Relaxed structures: amorphous In83Sn12Si5 oxide

A learned potential made each cell by melting and quenching, and DFT then relaxed it at 0 K.

A cell of the glass, with its volume free (In32O62Si2Sn5), relaxed in r2SCAN+rVV10:
101
Lattice="10.8945 0 0 0 10.8945 0 0 0 10.8945" pbc="T T T"
O 10.364 5.871 0.001
O 7.295 10.003 0.07
Si 2.895 0.006 0.299
O 10.415 0.623 0.31
O 7.548 7.202 0.397
In 6.164 0.751 0.542
In 4.035 2.979 0.572
O 4.43 10.403 0.555
O 2.081 9.514 0.658
O 5.418 4.76 0.94
O 9.887 8.578 0.915
In 9.481 2.54 1.13
O 2.58 1.334 1.181
In 1.233 5.506 1.463
In 8.837 6.061 1.517
In 4.426 8.495 1.76
In 7.962 8.963 1.775
In 0.278 9.928 1.777
O 2.895 4.066 1.874
O 5.353 1.903 2.027
O 0.175 3.57 2.238
O 8.396 4.179 2.255
O 2.849 6.616 2.544
O 8.345 1.506 2.605
Sn 4.405 5.306 2.643
O 6.171 9.627 2.675
O 10.589 6.196 2.811
O 5.443 7.008 2.876
In 1.808 2.436 2.997
O 0.534 0.672 3.088
In 6.871 2.966 3.238
O 8.159 7.36 3.213
O 9.332 9.637 3.33
O 3.486 9.379 3.421
In 4.875 0.161 3.604
O 0.868 8.661 3.58
O 5.328 4.221 4.008
In 9.838 4.445 3.963
In 9.491 0.65 4.075
O 3.084 1.129 4.194
Sn 9.997 7.74 4.192
In 2.664 7.561 4.383
In 6.376 8.146 4.417
O 2.589 3.766 4.457
In 1.716 10.45 4.613
O 5.953 1.658 4.658
O 8.145 3.432 4.966
O 0.018 3.092 5.179
In 4.212 2.763 5.292
O 9.447 6.052 5.262
O 5.55 9.97 5.396
O 1.519 6.233 5.501
O 0.062 0.22 5.733
O 4.749 7.29 5.656
O 7.771 8.602 5.95
O 8.572 0.83 6.013
O 2.309 8.979 6.027
O 10.415 8.333 6.131
In 1.601 4.249 6.213
In 6.442 0.711 6.512
Si 7.77 3.778 6.491
O 7.019 5.218 6.643
Sn 10.411 1.924 6.734
In 4.211 9.144 6.725
O 4.314 1.12 6.775
In 8.273 6.88 6.896
In 9.353 9.909 6.916
O 3.666 4.034 7.05
O 6.716 2.77 7.238
In 4.995 5.84 7.198
In 1.069 7.33 7.189
O 9.175 3.63 7.419
O 1.322 2.341 7.579
O 3.213 6.792 8.025
O 0.836 5.088 8.086
O 10.15 0.758 8.345
O 9.635 6.576 8.348
O 7.006 0.034 8.387
In 3.484 1.922 8.386
O 6.49 7.133 8.481
O 4.375 9.387 8.711
O 8.903 9.161 8.847
O 1.049 8.408 8.954
In 2.717 5.034 9.12
O 5.101 4.824 9.159
Sn 9.898 4.786 9.155
In 6.409 9.084 9.22
In 6.687 3.157 9.3
O 2.492 0.404 9.643
In 0.782 1.652 9.691
In 8.766 0.191 9.797
O 7.855 4.781 9.843
In 2.967 8.104 9.769
O 5.096 1.962 9.939
O 2.576 3.127 9.884
In 10.194 7.882 9.92
O 10.371 3.175 10.181
Sn 6.173 6.089 10.348
O 7.807 1.922 10.659
O 2.3 6.266 10.728
O 4.865 7.664 10.777

A cell of the glass, with its volume free (In32O62Si2Sn5), relaxed in r2SCAN+rVV10:
101
Lattice="10.9683 0 0 0 10.9683 0 0 0 10.9683" pbc="T T T"
O 5.249 1.749 0.141
O 9.402 6.668 0.086
In 1.581 10.336 0.144
In 6.852 0.321 0.236
In 9.794 1.688 0.306
O 4.284 6.632 0.267
O 1.397 5.633 0.384
In 3.333 2.266 0.857
O 8.331 9.726 0.919
O 7.883 1.848 1.132
O 6.959 5.958 1.121
O 2.978 8.932 1.176
O 1.491 2.922 1.379
In 1.5 7.456 1.453
Sn 6.882 8.193 1.527
O 5.675 9.892 1.491
O 0.08 9.149 1.554
O 2.556 0.451 1.688
In 8.901 5.517 1.843
O 9.832 3.661 2.048
In 4.812 5.694 1.977
O 10.328 0.788 2.224
In 1.008 4.598 2.482
O 10.854 6.364 2.55
O 4.782 3.758 2.635
Sn 9.521 9.841 2.747
In 4.087 10.264 2.75
O 2.763 6.117 2.831
In 1.168 1.494 2.911
O 5.652 7.383 2.949
O 8.368 8.06 2.928
In 8.561 2.117 2.992
O 8.225 0.043 3.645
O 3.933 1.498 3.574
Si 5.032 2.716 3.841
O 8.423 5.527 3.924
O 6.575 2.269 4.045
O 1.26 3.254 4.144
O 2.918 9.351 4.225
O 10.587 9.079 4.286
In 10.056 7.018 4.386
O 5.548 10.418 4.646
In 6.853 7.019 4.659
In 2.93 6.936 4.754
O 1.086 0.802 4.945
O 9.008 2.353 4.971
O 0.923 6.463 5.214
In 7.216 0.594 5.348
O 4.51 3.205 5.343
O 4.859 7.623 5.433
In 2.836 1.983 5.494
In 1.063 9.777 5.508
In 8.235 4.243 5.591
In 10.873 2.535 5.763
O 6.432 5.322 5.841
O 8.59 7.52 5.775
Sn 4.228 9.607 5.862
O 10.265 4.53 6.397
O 3.155 5.639 6.474
O 2.464 8.54 6.529
O 3.518 0.403 6.691
O 1.696 3.076 6.862
Sn 1.186 5.263 6.851
O 7.337 2.973 7.037
In 5.442 3.917 7.075
O 7.837 10.656 7.065
In 4.776 6.935 7.436
O 0.366 9.86 7.497
O 4.971 9.131 7.627
O 10.306 1.84 7.701
In 9.022 7.046 7.7
O 0.236 6.829 7.993
O 6.889 7.21 8.066
In 9.638 10.894 8.279
Sn 1.595 8.472 8.392
In 6.886 9.321 8.445
O 4.926 2.469 8.603
In 4.016 0.513 8.74
In 8.511 3.026 8.748
O 5.056 5.264 8.668
O 1.462 4.646 8.84
O 8.777 5.266 8.828
In 1.016 2.509 8.869
O 3.209 7.317 8.905
O 8.971 8.894 8.869
O 2.837 9.865 9.43
O 8.324 1.052 9.624
O 5.607 10.461 9.708
O 2.487 1.53 9.904
In 3.104 5.491 9.945
In 6.888 5.959 9.888
O 10.314 3.287 10.022
O 6.842 3.741 10.031
In 10.723 5.445 9.958
Si 5.386 3.044 10.088
O 10.783 0.087 10.264
O 0.86 8.298 10.254
O 6.471 8.069 10.505
In 4.342 8.634 10.5
O 4.193 3.932 10.818
In 9.836 8.727 10.761

A cell of the glass, with its volume free (In32O60Si2Sn4), relaxed in r2SCAN+rVV10:
98
Lattice="10.8818 0 0 0 10.8818 0 0 0 10.8818" pbc="T T T"
In 7.252 2.701 0.168
O 10.675 1.442 0.435
O 3.661 2.716 0.59
O 5.517 7.564 0.569
O 8.185 8.564 0.631
In 7.3 6.511 0.754
O 6.562 4.581 0.892
O 0.307 9.772 0.946
In 10.161 7.843 0.988
In 1.848 1.698 1.106
O 1.105 3.846 1.183
Sn 9.995 4.035 1.284
O 9.257 5.911 1.315
In 4.995 0.2 1.521
O 3.449 5.367 1.533
O 1.155 7.131 1.658
Sn 2.009 9 1.76
O 2.916 0.034 1.914
O 6.134 1.937 1.902
In 4.903 3.835 1.896
O 8.847 2.594 1.977
In 10.174 0.482 2.325
In 4.981 7.471 2.523
In 1.731 5.434 2.835
O 5.765 9.619 2.763
O 7.09 6.956 2.907
In 7.8 8.984 2.935
O 8.325 0.078 2.985
O 0.935 1.626 3.075
O 3.304 8.504 3.13
O 9.654 7.969 3.236
O 10.537 4.588 3.305
O 0.619 9.837 3.434
In 7.666 2.307 3.665
In 8.944 5.98 3.798
O 5.017 3.534 3.887
O 4.547 6.324 4.144
In 2.087 0.141 4.311
O 7.748 4.357 4.279
O 3.981 0.905 4.354
O 1.38 6.868 4.43
O 2.019 4.137 4.576
In 5.658 10.621 4.631
In 0.231 2.891 4.748
Sn 0.089 8.428 4.803
O 9.49 1.631 4.878
In 5.939 5.067 4.988
In 3.284 7.623 5.138
In 3.627 2.787 5.236
O 7.349 9.379 5.18
O 6.764 1.379 5.331
O 9.908 6.712 5.612
O 1.982 9.25 5.598
O 4.678 9.15 5.731
O 1.796 1.733 5.871
In 8.599 0.08 5.982
In 1.022 5.578 6.071
O 9.981 9.383 6.283
O 6.591 6.415 6.453
O 5.084 3.722 6.572
O 3.015 6.093 6.575
O 0.079 3.881 6.796
In 6.334 8.448 6.886
In 3.446 10.034 7.228
In 6.387 2.025 7.415
O 4.271 1.086 7.531
O 7.96 3.525 7.642
O 0.676 6.975 7.649
In 9.512 7.702 7.554
O 7.37 0.156 7.711
In 3.931 4.894 7.899
O 1.586 10.495 7.891
In 1.576 1.74 7.992
In 7.016 5.317 8.17
O 4.738 8.786 8.294
Sn 9.782 4.012 8.478
O 8.967 5.894 8.531
O 7.728 8.352 8.451
O 10.449 2.046 8.744
O 2.815 3.384 8.803
O 5.281 5.843 9.134
Si 0.948 6.527 9.186
O 5.91 2.76 9.377
O 10.009 10.413 9.405
O 0.473 4.999 9.533
O 2.566 6.322 9.52
In 4.242 1.539 9.638
In 7.479 10.04 9.691
In 1.123 9.822 9.777
Si 9.857 1.047 9.945
In 4.233 7.647 9.89
O 0.167 7.752 9.915
O 2.204 0.966 10.013
O 8.27 1.035 10.327
O 9.059 3.723 10.387
O 5.555 10.836 10.439
In 2.518 4.47 10.657
O 2.798 8.921 10.765

A cell of the glass, with its volume free (In32O62Si2Sn5), relaxed in r2SCAN+rVV10:
101
Lattice="10.9758 0 0 0 10.9758 0 0 0 10.9758" pbc="T T T"
O 5.279 6.971 0.125
O 7.871 8.092 0.1
In 2.521 3.13 0.285
In 7.292 5.966 0.603
O 4.364 9.846 0.592
O 7.079 10.603 0.571
In 0.472 0.415 0.737
In 0.758 5.844 0.674
O 2.163 7.613 0.933
O 0.584 3.791 1.257
O 9.032 4.971 1.428
In 6.009 8.61 1.374
Sn 9.3 8.787 1.407
Sn 9.65 3.044 1.46
In 5.779 3.353 1.466
In 3.825 6.011 1.539
O 2.264 1.259 1.617
O 5.24 1.382 1.597
O 10.539 7.193 1.824
O 7.757 2.561 1.921
O 3.623 3.763 2.069
O 0.126 9.803 2.138
O 6.007 5.223 2.251
O 10.369 1.439 2.385
In 3.875 10.948 2.367
In 7.12 0.626 2.491
O 7.818 7.554 2.489
O 4.743 7.399 2.775
O 8.619 10.117 2.811
In 1.337 8.273 2.869
O 1.889 6.201 3.134
O 5.786 9.949 3.09
In 9.241 5.973 3.304
In 2.465 2.512 3.37
O 2.887 9.523 3.511
In 10.345 10.949 3.939
O 10.862 4.706 4.142
O 3.652 1.008 4.308
O 6.786 1.525 4.324
In 5.848 5.871 4.258
Si 1.373 5.392 4.432
In 4.645 8.658 4.424
In 7.872 8.852 4.407
O 7.846 4.998 4.549
O 0.978 1.352 4.6
O 9.515 7.539 4.587
O 2.22 4.028 4.859
O 0.638 9.319 4.907
O 5.454 3.769 5.032
O 6.365 7.739 5.14
Sn 7.476 3.181 5.186
O 4.059 6.299 5.43
O 9.013 10.293 5.436
In 2.183 10.679 5.406
O 9.212 2.24 5.531
In 0.097 3.021 5.514
In 5.179 1.388 5.705
O 1.222 6.344 5.75
O 3.659 9.289 6.182
O 6.116 10.565 6.214
In 10.572 7.884 6.261
In 4.016 4.361 6.478
In 8.041 0.372 6.884
In 2.931 7.432 6.857
O 3.698 2.258 6.972
O 6.904 2.255 6.967
O 1.567 0.227 7.41
O 0.659 3.507 7.415
O 9.89 5.964 7.431
In 5.292 9.423 7.743
O 5.593 4.77 7.844
O 1.111 7.944 7.835
O 9.59 8.875 7.835
O 3.005 5.523 7.935
In 0.976 5.551 7.947
O 6.263 7.65 8.106
O 9.626 0.661 8.389
Sn 2.868 1.317 8.561
In 0.247 9.916 8.556
O 8.878 3.785 8.707
O 7.295 10.241 8.724
In 6.725 3.413 8.831
Si 9.368 5.34 8.839
O 3.788 8.016 8.77
In 10.537 2.483 8.861
O 4.218 10.814 8.88
In 8.018 8.197 8.958
In 4.985 6.254 9.132
O 8.159 6.12 9.522
O 1.377 2.043 9.773
O 10.779 5.343 9.752
O 6.957 1.714 9.914
O 4.005 2.246 10.013
Sn 8.382 0.331 10.114
O 1.508 10.307 10.17
In 2.939 8.835 10.425
In 5.297 0.589 10.55
O 6.187 4.389 10.64
O 9.776 1.815 10.793
O 9.82 10.005 10.758
O 2.663 5.205 10.901

A cell of the glass, with its volume free (In32O62Si2Sn5), relaxed in r2SCAN+rVV10:
101
Lattice="10.9938 0 0 0 10.9938 0 0 0 10.9938" pbc="T T T"
O 4.734 8.185 0.147
O 7.907 7.144 0.235
O 10.268 9.296 0.27
Sn 9.167 3.157 0.529
In 4.219 3.68 0.477
In 2.972 0.371 0.653
In 6.428 0.889 0.68
In 1.107 8.241 0.715
In 6.726 5.64 1.038
O 6.911 9.842 0.986
O 2.478 4.308 1.247
O 0.006 6.576 1.204
O 10.851 3.94 1.341
O 4.409 1.755 1.37
In 8.639 8.73 1.396
O 5.524 4.234 2.009
O 8.222 4.363 2.029
In 5.333 8.897 1.993
O 1.5 1.095 2.056
O 9.312 2.002 2.324
O 3.87 10.285 2.427
O 5.831 6.903 2.564
O 6.776 1.261 2.74
In 1.561 3.231 2.749
In 10.007 5.522 2.704
O 1.45 8.296 2.866
O 9.301 10.055 3.013
In 10.728 0.696 3.052
O 8.82 7.321 3.069
In 4.714 1.334 3.433
Sn 7.934 2.925 3.538
O 6.491 9.172 3.781
O 3.404 3.005 3.931
In 4.84 4.664 3.92
O 0.749 5.047 3.896
In 2.284 9.887 3.882
Sn 6.972 7.301 4.192
In 7.69 10.823 4.201
In 1.855 6.822 4.358
O 0.644 2.259 4.477
O 6.132 3.07 4.541
O 9.031 4.378 4.526
In 9.971 8.668 4.589
O 0.355 10.443 4.683
O 3.357 0.36 4.828
O 3.57 5.9 4.919
O 8.343 1.651 5.121
O 6.35 5.667 5.113
O 5.919 0.382 5.223
O 3.14 8.554 5.383
In 10.867 3.906 5.626
O 8.42 7.361 5.59
O 0.359 7.545 5.605
In 2.598 2.05 5.745
O 8.867 9.991 5.928
In 4.592 9.982 5.976
Sn 6.448 2.044 6.289
In 8.127 5.306 6.34
O 5.792 8.266 6.28
In 10.454 0.459 6.406
In 4.187 6.936 6.676
O 4.461 2.198 6.848
O 1.848 3.734 6.755
O 10.158 5.366 6.946
O 10.241 2.467 7.084
O 1.494 0.805 7.169
In 7.676 8.526 7.173
O 7.361 3.563 7.355
O 2.097 6.268 7.452
Sn 0.207 7.025 7.603
O 4.221 4.96 7.669
Si 2.601 4.742 7.822
O 6.785 1.062 8.001
O 4.165 10.306 8.001
O 7.224 6.21 8.11
O 9.385 7.805 8.182
O 0.677 8.922 8.267
O 10.005 0.382 8.516
In 8.603 2.016 8.631
In 0.851 2.321 8.659
In 2.135 10.284 8.654
In 4.603 1.356 8.762
In 6.059 4.608 8.815
O 4.353 7.592 8.767
O 7.504 9.436 9.003
O 2.093 4.119 9.25
In 9.751 9.543 9.308
O 10.905 6.153 9.47
In 5.553 9.322 9.523
O 2.496 1.26 9.642
In 8.825 6.233 9.59
O 10.213 2.987 9.793
O 5.28 2.989 9.853
Si 4.038 6.993 10.273
O 4.945 0.081 10.439
O 7.863 4.497 10.384
O 4.968 5.636 10.527
O 8.041 1.697 10.723
O 2.501 6.792 10.711
O 2.151 9.715 10.725
In 1.043 5.154 10.926
